YInOTe2 (P4/nmm)

YInOTe2 was built from LaInOSe2 (Aem2; itself a constructed crystal) by replacing La by Y, then replacing Se by Te.

How was it computed?
VASP relaxed the cell in r2SCAN, with PBE PAW potentials (O, Y_sv, In_d, Te), a 520 eV cutoff, Gaussian smearing of 0.1 eV. A copy was also relaxed with PBEsol (VASP), the machine-learned potential MACE-MPA-0 and OFR2 (VASP).

Computing times, on virtual CPUs of a shared Intel Xeon server
Method | k-points | One run
r2SCAN (VASP) | 2×8×8 | 5.3 min on 4 CPUs
PBEsol (VASP) | 2×8×8 | 3.2 min on 2 CPUs
LAK (VASP) | 2×8×8 | 20 min on 2 CPUs
OFR2 (VASP) | 2×8×8 | 3.3 min on 6 CPUs
HSE06 (VASP) | 1×5×5 | 6.3 min on 16 CPUs
MACE-MPA-0 | n/a | under 1 s on 1 CPU
One run is the wall time to compute the 10-atom cell from scratch, at fixed geometry with those k-points, plus any analysis of its bands, orbitals and charges, which differs between methods.

The cell's proportions changed by 24% as it relaxed. OFR2 is an orbital-free form of r2SCAN, made for metals, which takes the density's Laplacian in place of the kinetic energy density. The density of states is a broadened average over interpolated bands, and can be 20% or more from the value at the Fermi level itself.

Where are the atoms?
Tetragonal, P4/nmm (No. 129, origin choice 1), with a = 3.964 Å, c = 16.893 Å
O 2a (0, 0, 0)
Te 2c (0, 1/2, 0.1739), 2c (1/2, 0, 0.3986)
In 2c (0, 1/2, 0.3389)
Y 2c (1/2, 0, 0.0640)

What is known of its stability?
At 0 K, PBEsol finds no imaginary vibration at the zone centre.

What does the calculation predict?
Property | Method and value
Formation energy (eV/atom) | r2SCAN gives −1.791, PBEsol gives −1.601, MACE-MPA-0 gives −1.634, OFR2 gives −1.675
Volume per atom (Å³) | r2SCAN gives 26.55, PBEsol gives 25.46, MACE-MPA-0 gives 27.07, OFR2 gives 25.62
Bulk modulus (GPa) | r2SCAN gives 39, PBEsol gives 45, MACE-MPA-0 gives 32
Density of states at E_F (states/eV per atom) | r2SCAN gives 0.37, PBEsol gives 0.39, OFR2 gives 0.39
Shear modulus (GPa) | r2SCAN gives 17, MACE-MPA-0 gives 18
Debye temperature from elasticity (K) | r2SCAN gives 190, MACE-MPA-0 gives 195

It has no band gap in r2SCAN, and the states at the Fermi level are mainly Te p.